Relaxed structures: MnFe15

In MnFe15, every Mn atom was replaced by Pd or Pt. Each began in the structure of MnFe15, and the atoms and the lattice relaxed within its symmetry.

MnFe15 (Pm-3m), spin-polarized, relaxed in PBEsol (GPAW):
{"group": "Pm-3m", "cell": {"a": 5.598}, "sites": [["Fe", "1b", 0.5, 0.5, 0.5], ["Fe", "3c", 0, 0.5, 0.5], ["Fe", "3d", 0, 0, 0.5], ["Fe", "8g", 0.2488, 0.2488, 0.2488], ["Mn", "1a", 0, 0, 0]]}

PtFe15 (Pm-3m), spin-polarized, relaxed in r2SCAN (VASP):
{"group": "Pm-3m", "cell": {"a": 5.775}, "sites": [["Fe", "1b", 0.5, 0.5, 0.5], ["Fe", "3c", 0, 0.5, 0.5], ["Fe", "3d", 0, 0, 0.5], ["Fe", "8g", 0.2546, 0.2546, 0.2546], ["Pt", "1a", 0, 0, 0]]}
